Relaxed point defects in GeSe (R3m)

Each is one defect in a periodic cell, named by the atoms that it adds and removes. Nearby atoms may have rearranged, and its site needn't be the most stable one. Unless it was free, the lattice is the bulk crystal's, which may come from another functional.

One interstitial H atom (Ge25HSe25, charge +1), loosely relaxed in r2SCAN+rVV10:
51
Lattice="0 0 -10.3841 9.782 5.6476 -3.4614 0 -11.2953 -3.4614" pbc="T T T"
Ge 7.799 -4.518 -13.865
Ge 9.779 -1.128 -13.886
Se -0.001 -9.023 -12.562
Se 1.973 -5.659 -12.569
Se 3.908 -2.253 -12.557
Se 5.872 -5.657 -12.513
Se 7.835 -2.239 -12.516
Se 5.885 1.128 -12.548
Se 7.842 4.527 -12.48
Ge 3.95 0.039 -10.553
Ge 3.914 -6.782 -10.467
Ge 1.942 -3.433 -10.545
Ge 5.86 -3.398 -10.483
Ge 9.777 -3.378 -10.473
Ge 7.805 -0.007 -10.466
Ge 5.861 3.383 -10.429
Ge 9.773 3.364 -10.402
Ge 0.013 -0.009 -9.885
Se 0.015 -4.519 -9.125
Se 3.912 -4.528 -9.095
Se 7.775 -4.489 -9.111
Se 1.982 -1.146 -9.076
Se 5.867 -1.112 -9.105
Se 3.924 2.265 -9.126
Se 1.963 -7.904 -9.048
Se 7.817 2.264 -9.05
Ge 5.858 -5.604 -7.065
Ge 7.778 -2.254 -7.094
Ge 1.969 -5.658 -6.993
Ge 3.919 -2.269 -6.959
Ge 5.873 1.127 -7.009
Ge 9.776 1.112 -7.033
Ge 7.81 4.503 -7.02
Ge 1.975 1.135 -6.933
Se 5.883 -3.381 -5.662
Se 0.002 -6.787 -5.635
Se 3.922 -6.765 -5.627
Se 1.98 -3.392 -5.591
Se 0.003 0.001 -5.6
Se 3.919 0.002 -5.588
Se 7.822 0.002 -5.641
Se 5.882 3.392 -5.641
H 9.737 5.579 -4.523
Ge 2.02 -7.893 -3.643
Ge 1.967 -1.146 -3.554
Ge 7.854 2.223 -3.6
Ge 3.904 2.251 -3.567
Ge 3.899 -4.536 -3.539
Ge 5.869 -1.119 -3.527
Se 0.001 -2.33 -2.202
Se 1.994 1.151 -2.197

One interstitial H atom (Ge25HSe25, charge -1), relaxed in r2SCAN+rVV10:
51
Lattice="0 0 -10.3841 9.782 5.6476 -3.4614 0 -11.2953 -3.4614" pbc="T T T"
Se 9.725 -3.332 -15.92
Se 7.596 -6.724 -15.743
Ge 9.747 -1.175 -13.967
Ge 5.804 -7.9 -13.922
Ge 7.791 -4.475 -13.92
H 9.4 3.451 -13.947
Ge 9.648 5.203 -13.851
Ge 7.967 2.431 -13.748
Se 1.918 -5.614 -12.553
Se 9.77 -5.606 -12.582
Se 3.858 -2.23 -12.587
Se 3.828 -9.047 -12.495
Se 5.804 -5.604 -12.546
Se 7.777 -2.228 -12.534
Se 5.735 1.105 -12.392
Se 9.745 1.089 -12.408
Ge 7.806 -6.707 -10.62
Ge 1.971 -10.113 -10.549
Ge 3.935 -6.768 -10.474
Ge 5.857 -3.372 -10.481
Ge 9.749 -3.386 -10.492
Ge 3.92 0.04 -10.52
Ge 7.781 0.019 -10.487
Ge 9.776 3.407 -10.488
Ge 1.873 -3.405 -10.352
Se 1.955 -7.891 -9.105
Se 5.918 -7.843 -9.112
Se 3.891 -4.499 -9.077
Se 7.807 -4.497 -9.138
Se 5.827 -1.103 -9.079
Se 9.749 -1.131 -9.105
Se 7.774 2.274 -9.108
Se 1.907 -1.158 -8.99
Ge 3.932 -2.214 -7.056
Ge 9.781 1.115 -7.127
Ge 3.861 -9.06 -6.969
Ge 1.911 -5.652 -7.016
Ge 7.829 -2.209 -6.95
Ge 5.907 1.201 -7.047
Ge 5.769 -5.633 -6.931
Se 1.913 -10.166 -5.673
Se 1.959 -3.357 -5.667
Se 3.946 0.067 -5.702
Se 3.847 -6.77 -5.599
Se 5.831 -3.33 -5.595
Se 7.856 0.088 -5.636
Ge 1.977 -1.078 -3.773
Ge 1.851 -7.925 -3.474
Ge 3.867 -4.498 -3.548
Ge 5.805 -1.095 -3.489
Se 0.069 -2.191 -2.56

One interstitial H atom (Ge25HSe25, atomic moments summing to 0.6 μB), loosely relaxed in r2SCAN+rVV10:
51
Lattice="0 0 -10.3841 9.782 5.6476 -3.4614 0 -11.2953 -3.4614" pbc="T T T"
Ge 9.775 -1.128 -13.913
Ge 7.773 -4.562 -13.847
Se 5.839 -5.641 -12.555
Se 0.07 -9.021 -12.541
Se 1.959 -5.638 -12.521
Se 3.909 -2.253 -12.516
Se 7.815 -2.265 -12.522
Se 5.884 1.144 -12.534
Se 7.836 4.523 -12.519
Ge 3.942 0 -10.492
Ge 7.827 -0.033 -10.451
Ge 5.913 3.407 -10.548
Ge 3.915 -6.771 -10.404
Ge 1.965 -3.375 -10.433
Ge 5.866 -3.387 -10.447
Ge 9.776 -3.438 -10.423
Ge 9.72 3.362 -10.386
Se 1.978 -7.914 -9.112
Se 3.919 -4.512 -9.052
Se 2.011 -1.081 -9.079
Se 5.882 -1.136 -9.059
Se 7.82 2.223 -9.093
Se 3.988 2.299 -9.144
Se 0.019 -4.511 -9.047
Se 7.82 -4.528 -9.049
Se 9.455 5.457 -8.749
Ge 2.239 1.289 -7.204
Ge 5.894 -5.657 -6.983
Ge 1.949 -5.643 -6.98
Ge 3.918 -2.273 -6.99
Ge 7.846 -2.266 -6.974
Ge 7.798 4.5 -6.956
Ge 5.879 1.123 -6.94
H 0.951 0.546 -6.476
Se 3.92 0.017 -5.652
Se 0.007 -6.786 -5.594
Se 3.938 -6.776 -5.61
Se 1.95 -3.398 -5.599
Se 5.89 -3.382 -5.587
Se 7.837 -0.003 -5.59
Se 9.769 3.382 -5.587
Se 5.782 3.337 -5.46
Ge 1.974 -7.888 -3.569
Ge 3.963 2.286 -3.565
Ge 0.002 -4.53 -3.524
Ge 3.888 -4.508 -3.528
Ge 1.909 -1.118 -3.496
Ge 5.87 -1.145 -3.518
Ge 7.831 2.281 -3.516
Se 1.921 1.107 -2.092
Ge 0.062 0.031 -0.093
